Relaxed crystal structures

CuBeI3 (C2221), relaxed in r2SCAN+rVV10:
{"group": "C222_1", "cell": {"a": 6.075, "b": 16.66, "c": 5.86}, "sites": [["Cu", "4b", 0, 0.2475, 0.25], ["Be", "4b", 0, 0.9201, 0.25], ["I", "4a", 0.7679, 0, 0], ["I", "8c", 0.2431, 0.8399, 0.0142]]}

CuZnI3 (Cm), relaxed in r2SCAN+rVV10:
{"group": "Cm", "cell": {"a": 14.015, "b": 4.191, "c": 6.007, "beta": 115.26}, "sites": [["Cu", "2a", 0.3333, 0, 0.3333], ["Zn", "2a", 0.6588, 0, 0.6416], ["I", "2a", -0.006, 0.5, 0.2358], ["I", "2a", 0.3344, 0.5, 0.5908], ["I", "2a", 0.6602, 0.5, 0.9213]]}

CuFeI3 (C2221), relaxed in r2SCAN+rVV10:
{"group": "C222_1", "cell": {"a": 5.999, "b": 17.904, "c": 5.989}, "sites": [["Cu", "4b", 0, 0.2495, 0.25], ["Fe", "4b", 0, 0.9157, 0.25], ["I", "4a", 0.7432, 0, 0], ["I", "8c", 0.2568, 0.8334, 0.9942]]}

TlAuI3 (C2/m), relaxed in r2SCAN+rVV10:
{"group": "I2/m", "cell": {"a": 8.568, "b": 7.799, "c": 11.709, "beta": 105.88}, "sites": [["Tl", "4i", 0.504, 0, 0.2987], ["Au", "2a", 0, 0, 0], ["Au", "2c", 0, 0, 0.5], ["I", "8j", 0.2319, 0.2397, 0.0525], ["I", "4i", 0.8939, 0, 0.2694]]}

LiZnI3 (C2221), relaxed in r2SCAN+rVV10:
{"group": "C222_1", "cell": {"a": 6.333, "b": 17.815, "c": 6.165}, "sites": [["Li", "4b", 0, 0.2482, 0.25], ["Zn", "4b", 0, 0.9207, 0.25], ["I", "4a", 0.7508, 0, 0], ["I", "8c", 0.2509, 0.8403, 0.0044]]}

AgZnI3 (Cm), relaxed in r2SCAN+rVV10:
{"group": "Cm", "cell": {"a": 14.454, "b": 4.248, "c": 6.236, "beta": 115.25}, "sites": [["Ag", "2a", 0.325, 0, 0.315], ["Zn", "2a", 0.6497, 0, 0.6315], ["I", "2a", -0.0023, 0.5, 0.2279], ["I", "2a", 0.327, 0.5, 0.6216], ["I", "2a", 0.6413, 0.5, 0.8885]]}

CuMnI3 (C2221), relaxed in r2SCAN+rVV10:
{"group": "C222_1", "cell": {"a": 6.102, "b": 18.007, "c": 6.008}, "sites": [["Cu", "4b", 0, 0.2497, 0.25], ["Mn", "4b", 0, 0.9149, 0.25], ["I", "4a", 0.7339, 0, 0], ["I", "8c", 0.2626, 0.832, 0.9877]]}
